Relaxed structures from a DFT study of an adlayer of CN on Ni/Si-terminated NiSi(010) (axes b < a < c)

They can include metastable forms and reference structures, such as a clean host or a free molecule. Learned potentials proposed many of the starting structures, and made any amorphous part.

A slab (C8N8Ni40Si40), relaxed in rev-vdW-DF2 with the first 32 atoms held:
96
Lattice="11.2008 0 0 -5.6004 10.3126 0 0 0 25" pbc="T T F"
Ni 1.742 0.04 6
Ni 7.342 0.04 6
Si -0.473 0.931 6
Si 5.128 0.931 6
Ni 1.058 2.618 6
Ni 6.659 2.618 6
Si 3.273 3.509 6
Si 8.873 3.509 6
Ni 1.742 5.196 6
Ni 7.343 5.196 6
Si -0.473 6.087 6
Si 5.128 6.087 6
Ni 1.058 7.774 6
Ni 6.659 7.774 6
Si -2.328 8.666 6
Si 3.273 8.666 6
Si 2.328 1.647 7.682
Si 7.928 1.647 7.682
Ni -1.058 2.538 7.682
Ni 4.542 2.538 7.682
Si 0.473 4.225 7.682
Si 6.073 4.225 7.682
Ni -1.742 5.117 7.682
Ni 3.858 5.117 7.682
Si -3.273 6.803 7.682
Si 2.328 6.803 7.682
Ni -1.058 7.695 7.682
Ni 4.542 7.695 7.682
Si 0.473 9.382 7.682
Si 6.073 9.382 7.682
Ni -1.742 10.273 7.682
Ni 3.858 10.273 7.682
Si -0.443 0.923 9.315
Si 5.158 0.923 9.315
Si 3.243 3.501 9.315
Si 8.844 3.501 9.316
Si -0.443 6.08 9.315
Si 5.158 6.08 9.315
Si -2.357 8.657 9.316
Si 3.244 8.657 9.316
Ni 1.742 0.055 9.38
Ni 7.342 0.055 9.38
Ni 1.059 2.637 9.381
Ni 6.66 2.637 9.381
Ni 1.742 5.211 9.38
Ni 7.343 5.211 9.38
Ni 1.059 7.793 9.381
Ni 6.66 7.793 9.381
Ni -1.066 2.515 10.974
Ni 4.534 2.515 10.973
Ni -1.735 5.097 10.976
Ni 3.866 5.097 10.976
Ni -1.066 7.671 10.974
Ni 4.534 7.671 10.974
Ni -1.735 10.253 10.975
Ni 3.865 10.254 10.975
Si 2.354 1.646 11.065
Si 7.954 1.646 11.065
Si 0.443 4.225 11.066
Si 6.044 4.225 11.065
Si -3.247 6.801 11.066
Si 2.354 6.801 11.066
Si 0.443 9.381 11.066
Si 6.043 9.382 11.066
Si -0.431 0.997 12.641
Si 5.169 0.997 12.641
Si 3.229 3.577 12.636
Si 8.829 3.577 12.637
Si -0.432 6.153 12.641
Si 5.168 6.153 12.642
Si -2.372 8.733 12.637
Si 3.228 8.733 12.637
Ni 1.679 0.083 12.713
Ni 7.279 0.083 12.713
Ni 1.116 2.662 12.711
Ni 6.717 2.662 12.711
Ni 1.678 5.239 12.714
Ni 7.279 5.239 12.714
Ni 1.116 7.818 12.711
Ni 6.716 7.818 12.711
C 2.923 0.697 13.906
C 8.523 0.698 13.906
C -0.127 3.275 13.905
C 5.474 3.276 13.904
C -2.679 5.854 13.908
C 2.921 5.854 13.908
C -0.127 8.432 13.905
C 5.473 8.432 13.905
N 4.072 0.974 14.105
N 9.672 0.975 14.105
N -1.276 3.551 14.104
N 4.325 3.552 14.103
N -1.53 6.131 14.106
N 4.07 6.131 14.106
N -1.276 8.708 14.104
N 4.324 8.707 14.104

A slab (C8N8Ni40Si40), relaxed in rev-vdW-DF2 with the first 32 atoms held:
96
Lattice="11.2008 0 0 -5.6004 10.3126 0 0 0 25" pbc="T T F"
Ni 1.742 0.04 6
Ni 7.342 0.04 6
Si -0.473 0.931 6
Si 5.128 0.931 6
Ni 1.058 2.618 6
Ni 6.659 2.618 6
Si 3.273 3.509 6
Si 8.873 3.509 6
Ni 1.742 5.196 6
Ni 7.343 5.196 6
Si -0.473 6.087 6
Si 5.128 6.087 6
Ni 1.058 7.774 6
Ni 6.659 7.774 6
Si -2.328 8.666 6
Si 3.273 8.666 6
Si 2.328 1.647 7.682
Si 7.928 1.647 7.682
Ni -1.058 2.538 7.682
Ni 4.542 2.538 7.682
Si 0.473 4.225 7.682
Si 6.073 4.225 7.682
Ni -1.742 5.117 7.682
Ni 3.858 5.117 7.682
Si -3.273 6.803 7.682
Si 2.328 6.803 7.682
Ni -1.058 7.695 7.682
Ni 4.542 7.695 7.682
Si 0.473 9.382 7.682
Si 6.073 9.382 7.682
Ni -1.742 10.273 7.682
Ni 3.858 10.273 7.682
Si -0.442 0.919 9.316
Si 5.129 0.938 9.337
Si 3.251 3.5 9.332
Si 8.855 3.479 9.319
Ni 7.366 5.199 9.349
Si -0.449 6.069 9.325
Si 5.178 6.071 9.299
Si -2.348 8.674 9.325
Si 3.205 8.679 9.274
Ni 1.741 0.061 9.401
Ni 7.323 0.066 9.387
Ni 1.055 2.635 9.369
Ni 6.665 2.615 9.368
Ni 1.739 5.206 9.391
Ni 1.04 7.799 9.381
Ni 6.674 7.8 9.382
Ni 4.529 7.719 10.867
Ni -1.073 2.476 10.992
Ni 4.52 2.537 11.027
Si 6.107 4.146 11.014
Ni -1.738 5.06 10.976
Ni 3.849 5.107 10.981
Ni -1.072 7.675 10.983
Ni 3.868 10.239 10.98
Ni -1.739 10.282 11.012
Si 7.934 1.619 11.102
Si 2.354 1.697 11.075
Si 0.45 4.18 11.086
Si -3.218 6.796 11.059
Si 2.335 6.808 11.052
Si 0.423 9.406 11.078
Si 6.057 9.388 11.094
Si 5.311 6.106 12.292
Si 8.843 3.519 12.649
Si -0.443 6.115 12.623
Si 3.161 8.656 12.586
Ni 1.722 0.1 12.7
Si -0.38 0.963 12.651
Si 5.16 1.034 12.7
Ni 7.334 5.204 12.679
Ni 1.666 5.285 12.663
Ni 1.054 7.811 12.679
Ni 6.71 7.79 12.722
Si -2.379 8.736 12.662
Ni 7.276 0.061 12.76
Ni 1.166 2.656 12.785
Ni 6.709 2.675 12.75
Si 3.267 3.739 12.765
C 8.603 0.535 13.941
C 2.919 0.77 13.906
C 5.521 3.404 13.946
C -2.644 5.822 13.895
C 5.318 8.079 13.912
C -0.158 8.441 13.894
C -0.138 3.2 13.957
N 9.762 0.786 14.12
N -1.293 3.465 14.129
N -1.497 6.09 14.111
N 4.151 8.303 14.062
N -1.298 8.726 14.134
N 4.054 1.079 14.152
N 4.421 3.838 14.166
C 2.119 5.844 14.39
N 2.336 6.178 15.492

A slab (C8N8Ni40Si40), relaxed in rev-vdW-DF2 with the first 32 atoms held:
96
Lattice="11.2008 0 0 -5.6004 10.3126 0 0 0 25" pbc="T T F"
Ni 1.742 0.04 6
Ni 7.342 0.04 6
Si -0.473 0.931 6
Si 5.128 0.931 6
Ni 1.058 2.618 6
Ni 6.659 2.618 6
Si 3.273 3.509 6
Si 8.873 3.509 6
Ni 1.742 5.196 6
Ni 7.343 5.196 6
Si -0.473 6.087 6
Si 5.128 6.087 6
Ni 1.058 7.774 6
Ni 6.659 7.774 6
Si -2.328 8.666 6
Si 3.273 8.666 6
Si 2.328 1.647 7.682
Si 7.928 1.647 7.682
Ni -1.058 2.538 7.682
Ni 4.542 2.538 7.682
Si 0.473 4.225 7.682
Si 6.073 4.225 7.682
Ni -1.742 5.117 7.682
Ni 3.858 5.117 7.682
Si -3.273 6.803 7.682
Si 2.328 6.803 7.682
Ni -1.058 7.695 7.682
Ni 4.542 7.695 7.682
Si 0.473 9.382 7.682
Si 6.073 9.382 7.682
Ni -1.742 10.273 7.682
Ni 3.858 10.273 7.682
Si 5.149 0.893 9.32
Si 3.237 3.47 9.307
Ni 1.765 5.204 9.332
Si -0.448 6.063 9.33
Si 5.174 6.092 9.305
Si -2.378 8.663 9.297
Si 3.247 8.681 9.316
Ni 7.336 0.05 9.372
Ni 1.721 0.061 9.383
Si -0.482 0.956 9.364
Ni 1.052 2.628 9.391
Ni 6.66 2.625 9.358
Si 8.891 3.522 9.36
Ni 7.369 5.213 9.368
Ni 1.053 7.786 9.392
Ni 6.658 7.804 9.413
Ni 4.522 2.45 10.946
Ni 3.893 5.076 10.906
Ni -1.103 7.671 10.925
Si 7.943 1.633 11.026
Si 0.57 4.21 11.049
Si 6.043 4.209 11.018
Si 2.384 6.82 11.019
Ni 4.515 7.71 10.967
Ni -1.766 10.202 10.998
Ni 3.861 10.282 11.037
Si 2.307 1.604 11.12
Ni -1.052 2.579 11.099
Ni -1.69 5.152 11.089
Si -3.284 6.766 11.113
Si 0.429 9.369 11.061
Si 6.014 9.447 11.085
Si 8.693 3.564 12.548
Si 5.156 0.889 12.641
Ni 6.604 2.598 12.582
Si 3.285 3.501 12.568
Ni 1.936 5.295 12.612
Si 5.079 6.116 12.588
Si -2.527 8.636 12.61
Ni 7.291 0.082 12.704
Ni 7.182 5.264 12.675
Si -0.269 5.944 12.662
Ni 1.038 7.785 12.66
Ni 6.57 7.815 12.665
Si 3.177 8.723 12.669
Ni 1.619 0.072 12.814
Si -0.474 1.125 12.782
Ni 1.143 2.725 12.795
C 5.418 3.205 13.831
C -0.345 8.02 13.821
C 8.477 0.761 13.93
C 3.726 6.012 13.926
C 5.366 8.387 13.898
C 2.966 0.533 13.974
C 0.391 3.908 14.01
N 4.131 0.779 14.139
N 4.29 3.525 14.102
N -1.509 8.229 14.063
N 9.568 1.202 14.198
C 8.436 4.354 14.238
N -0.21 4.934 14.227
N 4.231 8.683 14.17
N 2.736 6.021 14.571
N 7.874 5.142 14.921

A slab (C8N8Ni40Si40), relaxed in rev-vdW-DF2 with the first 32 atoms held:
96
Lattice="11.2008 0 0 -5.6004 10.3126 0 0 0 25" pbc="T T F"
Ni 1.742 0.04 6
Ni 7.342 0.04 6
Si -0.473 0.931 6
Si 5.128 0.931 6
Ni 1.058 2.618 6
Ni 6.659 2.618 6
Si 3.273 3.509 6
Si 8.873 3.509 6
Ni 1.742 5.196 6
Ni 7.343 5.196 6
Si -0.473 6.087 6
Si 5.128 6.087 6
Ni 1.058 7.774 6
Ni 6.659 7.774 6
Si -2.328 8.666 6
Si 3.273 8.666 6
Si 2.328 1.647 7.682
Si 7.928 1.647 7.682
Ni -1.058 2.538 7.682
Ni 4.542 2.538 7.682
Si 0.473 4.225 7.682
Si 6.073 4.225 7.682
Ni -1.742 5.117 7.682
Ni 3.858 5.117 7.682
Si -3.273 6.803 7.682
Si 2.328 6.803 7.682
Ni -1.058 7.695 7.682
Ni 4.542 7.695 7.682
Si 0.473 9.382 7.682
Si 6.073 9.382 7.682
Ni -1.742 10.273 7.682
Ni 3.858 10.273 7.682
Si -0.451 0.891 9.32
Ni 1.047 2.611 9.347
Si 3.252 3.491 9.333
Si 8.851 3.487 9.324
Si -0.454 6.094 9.323
Si 5.179 6.088 9.295
Si -2.34 8.68 9.334
Si 3.244 8.665 9.306
Ni 1.739 0.046 9.385
Ni 7.34 0.057 9.366
Si 5.131 0.945 9.35
Ni 6.661 2.628 9.397
Ni 1.732 5.208 9.383
Ni 7.356 5.209 9.372
Ni 1.053 7.809 9.396
Ni 6.675 7.804 9.38
Ni 3.862 5.127 10.922
Si 2.326 1.633 11.038
Ni -1.067 2.443 10.974
Si 0.388 4.169 10.996
Si 6.067 4.212 11.045
Ni -1.741 5.092 10.975
Si 2.377 6.835 11.039
Ni -1.074 7.701 10.994
Ni 4.548 7.684 10.958
Ni 3.882 10.202 11.005
Ni -1.731 10.29 11.036
Si 7.948 1.582 11.083
Ni 4.525 2.547 11.073
Si -3.227 6.833 11.066
Si 0.427 9.445 11.062
Si 6.081 9.364 11.108
Ni 1.647 5.253 12.437
Si 5.266 6.078 12.508
Si 8.832 3.519 12.61
Si 3.172 3.595 12.567
Ni 7.366 5.231 12.646
Si -0.424 6.137 12.65
Ni 1.051 7.825 12.635
Ni 1.718 0.105 12.74
Si -0.398 0.933 12.661
Ni 1.086 2.659 12.685
Ni 6.737 2.687 12.658
Si 3.157 8.633 12.651
Si -2.371 8.757 12.693
Ni 7.261 0.047 12.765
Si 5.153 1.131 12.792
Ni 6.704 7.793 12.769
C 8.588 0.533 13.94
C -0.17 3.22 13.889
C 4.366 5.199 13.929
C -2.627 5.83 13.88
C -0.135 8.447 13.863
C 2.909 0.795 13.959
C 5.339 8.13 13.958
N 9.742 0.8 14.129
N -1.324 3.465 14.096
N -1.488 6.108 14.133
N 4.166 8.332 14.144
N -1.262 8.764 14.139
N 4.017 1.191 14.209
N 3.79 4.212 14.277
C 6.571 3.065 14.484
N 6.574 3.303 15.632

A slab (C9N9Ni40Si40), relaxed in rev-vdW-DF2 with the first 32 atoms held:
98
Lattice="11.2008 0 0 -5.6004 10.3126 0 0 0 25" pbc="T T F"
Ni 1.742 0.04 6
Ni 7.342 0.04 6
Si -0.473 0.931 6
Si 5.128 0.931 6
Ni 1.058 2.618 6
Ni 6.659 2.618 6
Si 3.273 3.509 6
Si 8.873 3.509 6
Ni 1.742 5.196 6
Ni 7.343 5.196 6
Si -0.473 6.087 6
Si 5.128 6.087 6
Ni 1.058 7.774 6
Ni 6.659 7.774 6
Si -2.328 8.666 6
Si 3.273 8.666 6
Si 2.328 1.647 7.682
Si 7.928 1.647 7.682
Ni -1.058 2.538 7.682
Ni 4.542 2.538 7.682
Si 0.473 4.225 7.682
Si 6.073 4.225 7.682
Ni -1.742 5.117 7.682
Ni 3.858 5.117 7.682
Si -3.273 6.803 7.682
Si 2.328 6.803 7.682
Ni -1.058 7.695 7.682
Ni 4.542 7.695 7.682
Si 0.473 9.382 7.682
Si 6.073 9.382 7.682
Ni -1.742 10.273 7.682
Ni 3.858 10.273 7.682
Si -0.436 0.902 9.309
Ni 1.058 2.622 9.35
Si 3.263 3.499 9.349
Si 8.84 3.471 9.309
Si -0.445 6.095 9.312
Si 5.172 6.088 9.3
Si -2.341 8.686 9.329
Si 3.246 8.66 9.306
Ni 7.341 0.049 9.376
Ni 1.746 0.057 9.392
Si 5.13 0.945 9.351
Ni 6.657 2.62 9.405
Ni 1.736 5.208 9.403
Ni 7.346 5.202 9.361
Ni 1.053 7.812 9.37
Ni 6.669 7.806 9.372
Ni -1.766 5.076 10.921
Ni -1.068 2.446 10.964
Si 0.393 4.168 11.026
Si 6.06 4.221 11.043
Ni 3.859 5.144 10.954
Si -3.227 6.834 11.037
Si 2.349 6.847 11.035
Ni -1.064 7.707 10.988
Ni 4.541 7.68 10.964
Ni 3.898 10.211 10.986
Ni -1.716 10.294 11.036
Si 7.956 1.574 11.081
Si 2.342 1.661 11.054
Ni 4.52 2.564 11.093
Si 0.445 9.413 11.085
Si 6.088 9.361 11.105
Ni 1.622 5.285 12.527
Si 5.288 6.075 12.53
Ni 6.747 2.681 12.641
Si 8.839 3.516 12.602
Ni 7.39 5.233 12.611
Si -0.477 6.127 12.564
Si 3.203 8.677 12.638
Ni 1.729 0.105 12.727
Si -0.384 0.951 12.652
Ni 1.123 2.655 12.73
Si 3.201 3.659 12.657
Si -2.362 8.754 12.678
Ni 7.268 0.038 12.772
Si 5.159 1.133 12.791
Ni 1.099 7.797 12.756
Ni 6.736 7.786 12.752
C -2.613 5.832 13.848
C 8.6 0.54 13.944
C 2.915 0.801 13.947
C -0.158 3.222 13.906
C -0.146 8.514 13.899
C 4.585 5.104 13.993
C 5.383 8.14 13.951
N 9.752 0.815 14.119
N -1.313 3.477 14.08
N -1.471 6.114 14.087
N 4.218 8.377 14.117
N 4.027 1.176 14.206
C 1.874 6.18 14.172
N -1.286 8.774 14.151
N 4.061 4.077 14.291
C 6.707 2.922 14.496
N 2.018 6.517 15.29
N 6.802 3.06 15.656

A slab (C9N9Ni40Si40), relaxed in rev-vdW-DF2 with the first 32 atoms held:
98
Lattice="11.2008 0 0 -5.6004 10.3126 0 0 0 25" pbc="T T F"
Ni 1.742 0.04 6
Ni 7.342 0.04 6
Si -0.473 0.931 6
Si 5.128 0.931 6
Ni 1.058 2.618 6
Ni 6.659 2.618 6
Si 3.273 3.509 6
Si 8.873 3.509 6
Ni 1.742 5.196 6
Ni 7.343 5.196 6
Si -0.473 6.087 6
Si 5.128 6.087 6
Ni 1.058 7.774 6
Ni 6.659 7.774 6
Si -2.328 8.666 6
Si 3.273 8.666 6
Si 2.328 1.647 7.682
Si 7.928 1.647 7.682
Ni -1.058 2.538 7.682
Ni 4.542 2.538 7.682
Si 0.473 4.225 7.682
Si 6.073 4.225 7.682
Ni -1.742 5.117 7.682
Ni 3.858 5.117 7.682
Si -3.273 6.803 7.682
Si 2.328 6.803 7.682
Ni -1.058 7.695 7.682
Ni 4.542 7.695 7.682
Si 0.473 9.382 7.682
Si 6.073 9.382 7.682
Ni -1.742 10.273 7.682
Ni 3.858 10.273 7.682
Si -0.439 0.927 9.308
Si 5.156 0.927 9.316
Si 3.263 3.525 9.339
Si 8.838 3.482 9.308
Si -0.434 6.076 9.307
Si 5.139 6.064 9.337
Si -2.365 8.666 9.304
Si 3.244 8.653 9.31
Ni 1.745 0.068 9.376
Ni 7.34 0.05 9.382
Ni 1.062 2.64 9.369
Ni 6.658 2.63 9.381
Ni 1.753 5.215 9.41
Ni 7.337 5.197 9.369
Ni 1.06 7.796 9.371
Ni 6.652 7.787 9.378
Ni -1.739 5.072 10.938
Ni -1.081 2.491 10.972
Ni 4.532 2.522 10.984
Si -3.227 6.802 11.022
Ni -1.063 7.672 10.951
Ni 4.531 7.667 10.974
Si 6.031 9.398 11.031
Ni 3.857 10.245 10.963
Ni -1.732 10.261 10.97
Si 7.935 1.629 11.077
Si 2.365 1.677 11.066
Si 0.429 4.192 11.056
Si 6.042 4.218 11.06
Ni 3.876 5.132 11.077
Si 2.351 6.833 11.068
Si 0.445 9.37 11.07
Si -0.428 0.981 12.637
Si 8.824 3.533 12.636
Ni 7.368 5.233 12.608
Ni 1.66 5.285 12.621
Si -0.444 6.128 12.585
Ni 6.704 7.83 12.62
Si -2.396 8.73 12.604
Si 3.2 8.725 12.618
Ni 1.674 0.085 12.671
Ni 7.262 0.068 12.73
Si 5.15 0.99 12.655
Ni 1.119 2.651 12.72
Ni 6.686 2.652 12.716
Si 3.199 3.655 12.699
Si 5.238 6.074 12.683
Ni 1.107 7.81 12.761
C -2.627 5.834 13.843
C 5.424 8.353 13.814
C 8.536 0.642 13.92
C 2.898 0.693 13.886
C -0.143 3.234 13.908
C 5.414 3.21 13.909
C -0.186 8.454 13.886
N 9.69 0.905 14.105
N 4.045 0.955 14.107
N -1.292 3.506 14.105
N 4.287 3.557 14.132
N -1.482 6.096 14.077
N 4.273 8.586 14.059
N -1.339 8.69 14.091
C 1.923 6.091 14.292
C 5.035 5.938 14.535
N 1.968 6.563 15.368
N 5.211 5.926 15.689

A slab (C9N9Ni40Si40), relaxed in rev-vdW-DF2 with the first 32 atoms held:
98
Lattice="11.2008 0 0 -5.6004 10.3126 0 0 0 25" pbc="T T F"
Ni 1.742 0.04 6
Ni 7.342 0.04 6
Si -0.473 0.931 6
Si 5.128 0.931 6
Ni 1.058 2.618 6
Ni 6.659 2.618 6
Si 3.273 3.509 6
Si 8.873 3.509 6
Ni 1.742 5.196 6
Ni 7.343 5.196 6
Si -0.473 6.087 6
Si 5.128 6.087 6
Ni 1.058 7.774 6
Ni 6.659 7.774 6
Si -2.328 8.666 6
Si 3.273 8.666 6
Si 2.328 1.647 7.682
Si 7.928 1.647 7.682
Ni -1.058 2.538 7.682
Ni 4.542 2.538 7.682
Si 0.473 4.225 7.682
Si 6.073 4.225 7.682
Ni -1.742 5.117 7.682
Ni 3.858 5.117 7.682
Si -3.273 6.803 7.682
Si 2.328 6.803 7.682
Ni -1.058 7.695 7.682
Ni 4.542 7.695 7.682
Si 0.473 9.382 7.682
Si 6.073 9.382 7.682
Ni -1.742 10.273 7.682
Ni 3.858 10.273 7.682
Si -0.444 0.924 9.314
Si 5.176 0.929 9.296
Si 3.233 3.493 9.303
Si 8.865 3.525 9.339
Si -0.471 6.072 9.342
Si 5.155 6.099 9.318
Si -2.358 8.647 9.315
Si 3.261 8.651 9.333
Ni 1.735 0.046 9.395
Ni 7.351 0.052 9.375
Ni 1.054 2.636 9.364
Ni 6.667 2.644 9.367
Ni 1.729 5.207 9.366
Ni 7.353 5.216 9.393
Ni 1.056 7.782 9.369
Ni 6.657 7.8 9.386
Ni 3.856 5.076 10.93
Ni -1.738 10.262 10.938
Si 2.348 1.663 11.043
Si 7.977 1.674 11.045
Ni -1.056 2.511 10.979
Ni 4.53 2.501 10.954
Si 6.024 4.209 11.043
Si 2.375 6.806 11.023
Ni -1.084 7.66 10.988
Ni 4.545 7.699 11.029
Si 0.427 9.382 11.024
Ni 3.868 10.263 10.973
Si 0.443 4.221 11.058
Ni -1.735 5.118 11.071
Si -3.254 6.809 11.078
Si 6.04 9.392 11.104
Ni 7.292 0.073 12.64
Si 5.19 0.985 12.617
Si 3.24 3.549 12.63
Ni 1.754 5.232 12.629
Ni 7.248 5.227 12.635
Si 5.165 6.16 12.592
Ni 1.1 7.822 12.609
Si -2.419 8.755 12.614
Ni 1.702 0.131 12.685
Si -0.41 0.973 12.658
Ni 6.736 2.64 12.697
Ni 1.11 2.662 12.704
Si 8.819 3.627 12.693
Si -0.382 6.086 12.682
Ni 6.695 7.869 12.665
Si 3.243 8.69 12.656
C 8.522 0.684 13.84
C -0.16 8.391 13.804
C 2.966 0.668 13.88
C -0.157 3.211 13.902
C 5.488 3.247 13.884
C 2.985 5.814 13.854
N -1.312 8.635 14.025
N 4.119 0.923 14.091
N 9.67 0.935 14.076
N -1.291 3.529 14.127
N 4.34 3.52 14.085
N 4.128 6.108 14.068
C 7.325 6.333 14.15
C 3.975 8.602 14.372
C -0.817 5.977 14.493
N 7.202 7.359 14.74
N 4.324 8.61 15.486
N -0.885 5.974 15.658

A slab (C10N10Ni40Si40), relaxed in rev-vdW-DF2 with the first 32 atoms held:
100
Lattice="11.2008 0 0 -5.6004 10.3126 0 0 0 25" pbc="T T F"
Ni 1.742 0.04 6
Ni 7.342 0.04 6
Si -0.473 0.931 6
Si 5.128 0.931 6
Ni 1.058 2.618 6
Ni 6.659 2.618 6
Si 3.273 3.509 6
Si 8.873 3.509 6
Ni 1.742 5.196 6
Ni 7.343 5.196 6
Si -0.473 6.087 6
Si 5.128 6.087 6
Ni 1.058 7.774 6
Ni 6.659 7.774 6
Si -2.328 8.666 6
Si 3.273 8.666 6
Si 2.328 1.647 7.682
Si 7.928 1.647 7.682
Ni -1.058 2.538 7.682
Ni 4.542 2.538 7.682
Si 0.473 4.225 7.682
Si 6.073 4.225 7.682
Ni -1.742 5.117 7.682
Ni 3.858 5.117 7.682
Si -3.273 6.803 7.682
Si 2.328 6.803 7.682
Ni -1.058 7.695 7.682
Ni 4.542 7.695 7.682
Si 0.473 9.382 7.682
Si 6.073 9.382 7.682
Ni -1.742 10.273 7.682
Ni 3.858 10.273 7.682
Si -0.42 0.912 9.294
Ni 1.056 2.639 9.338
Si 8.831 3.492 9.302
Si -0.44 6.086 9.31
Si -2.345 8.697 9.334
Si 3.215 8.66 9.276
Ni 1.746 0.056 9.403
Ni 7.313 0.052 9.362
Si 5.09 0.946 9.375
Ni 6.632 2.624 9.367
Si 3.3 3.535 9.37
Ni 1.761 5.201 9.394
Ni 7.354 5.217 9.362
Si 5.141 6.043 9.362
Ni 1.062 7.788 9.376
Ni 6.669 7.79 9.376
Ni 4.534 7.693 10.837
Ni -1.078 2.476 10.931
Ni -1.721 5.102 10.95
Ni 3.873 10.233 10.918
Si 7.94 1.631 11.028
Si 2.307 1.671 11.026
Si 0.431 4.208 11.036
Si 6.081 4.218 11.016
Ni -1.069 7.689 10.957
Ni 3.83 0.007 11.129
Ni 4.505 2.55 11.103
Si 2.366 6.769 11.054
Si -3.237 6.855 11.062
Si 0.406 9.426 11.051
Si 6.096 9.351 11.119
Ni 3.931 5.111 11.19
Si 3.114 8.679 12.458
Ni 7.33 0.089 12.635
Si 10.714 0.863 12.605
Ni 0.946 2.587 12.635
Si 8.847 3.503 12.576
Ni 7.426 5.23 12.557
Si -0.41 6.113 12.619
Ni 1.04 7.812 12.622
Si 5.222 1.004 12.729
Ni 6.748 2.69 12.68
Si 3.107 3.537 12.691
Ni 1.673 5.241 12.656
Si -2.345 8.8 12.698
Ni 6.725 7.79 12.77
Ni 1.693 0.164 12.959
Si 5.255 5.637 13.013
C 4.93 7.425 13.449
C -2.604 5.816 13.842
C 8.595 0.502 13.899
C 2.343 1.645 13.902
C -0.278 3.184 13.868
N 4.012 8.132 13.869
C -0.155 8.369 13.875
N 9.754 0.706 14.138
N -1.418 3.425 14.141
C 5.989 3.619 14.096
N -1.463 6.071 14.099
N -1.277 8.703 14.135
N 3.118 2.524 14.22
C -4.201 9.219 14.345
N 5.331 4.55 14.491
C 2.063 5.532 14.465
C 5.088 0.871 14.578
N -4.327 8.527 15.294
N 2.282 5.742 15.596
N 5.242 0.843 15.736

A slab (C10N10Ni40Si40), relaxed in rev-vdW-DF2 with the first 32 atoms held:
100
Lattice="11.2008 0 0 -5.6004 10.3126 0 0 0 25" pbc="T T F"
Ni 1.742 0.04 6
Ni 7.342 0.04 6
Si -0.473 0.931 6
Si 5.128 0.931 6
Ni 1.058 2.618 6
Ni 6.659 2.618 6
Si 3.273 3.509 6
Si 8.873 3.509 6
Ni 1.742 5.196 6
Ni 7.343 5.196 6
Si -0.473 6.087 6
Si 5.128 6.087 6
Ni 1.058 7.774 6
Ni 6.659 7.774 6
Si -2.328 8.666 6
Si 3.273 8.666 6
Si 2.328 1.647 7.682
Si 7.928 1.647 7.682
Ni -1.058 2.538 7.682
Ni 4.542 2.538 7.682
Si 0.473 4.225 7.682
Si 6.073 4.225 7.682
Ni -1.742 5.117 7.682
Ni 3.858 5.117 7.682
Si -3.273 6.803 7.682
Si 2.328 6.803 7.682
Ni -1.058 7.695 7.682
Ni 4.542 7.695 7.682
Si 0.473 9.382 7.682
Si 6.073 9.382 7.682
Ni -1.742 10.273 7.682
Ni 3.858 10.273 7.682
Si -0.424 0.933 9.302
Si 5.139 0.907 9.333
Si 3.226 3.466 9.295
Si 8.867 3.548 9.334
Si 5.181 6.078 9.287
Si 3.206 8.646 9.271
Si -2.327 8.679 9.342
Ni 1.762 0.051 9.402
Ni 7.331 0.062 9.36
Ni 1.062 2.639 9.391
Ni 6.655 2.635 9.364
Ni 1.722 5.188 9.372
Ni 7.37 5.234 9.408
Si -0.471 6.067 9.353
Ni 1.033 7.786 9.386
Ni 6.677 7.798 9.364
Ni 3.837 5.058 10.88
Ni 4.514 7.652 10.904
Ni 3.855 10.233 10.875
Si 7.991 1.698 11.017
Ni 4.502 2.472 10.965
Ni -1.055 2.55 10.962
Si 5.995 4.215 10.987
Si 2.347 6.792 11.012
Ni -1.071 7.688 10.996
Si 6.028 9.326 11.044
Si 2.311 1.622 11.111
Si 0.5 4.204 11.14
Ni -1.686 5.153 11.124
Si -3.234 6.861 11.1
Si 0.461 9.415 11.061
Ni -1.722 10.27 11.094
Si 10.647 0.931 12.546
Si 5.074 6.1 12.52
Si 3.203 8.673 12.547
Ni 7.429 0.135 12.565
Ni 6.663 2.691 12.595
Si 3.194 3.502 12.593
Ni 1.846 5.275 12.63
Ni 7.205 5.279 12.589
Ni 1.07 7.841 12.618
Ni 1.567 0.081 12.676
Si 5.268 0.906 12.698
Si 8.739 3.645 12.668
Si -0.317 6.05 12.745
Si -2.467 8.807 12.704
Ni 1.047 2.6 12.827
Ni 6.67 7.765 12.805
C 5.399 3.211 13.796
C -0.24 8.275 13.81
C 9.272 0.806 13.861
C -0.315 3.147 13.927
C 3.74 5.977 13.873
C 5.349 8.396 13.893
N 4.256 3.479 14.057
N -1.378 8.547 14.088
N 4.2 8.671 14.09
N -1.453 3.443 14.153
C 1.853 0.939 14.319
C 7.461 6.107 14.252
N 8.236 0.819 14.436
C 4.947 0.724 14.512
N 2.713 5.99 14.462
C -0.591 5.862 14.569
N 7.505 6.557 15.338
N 1.895 1.48 15.363
N 5.003 0.665 15.675
N -0.51 5.815 15.733
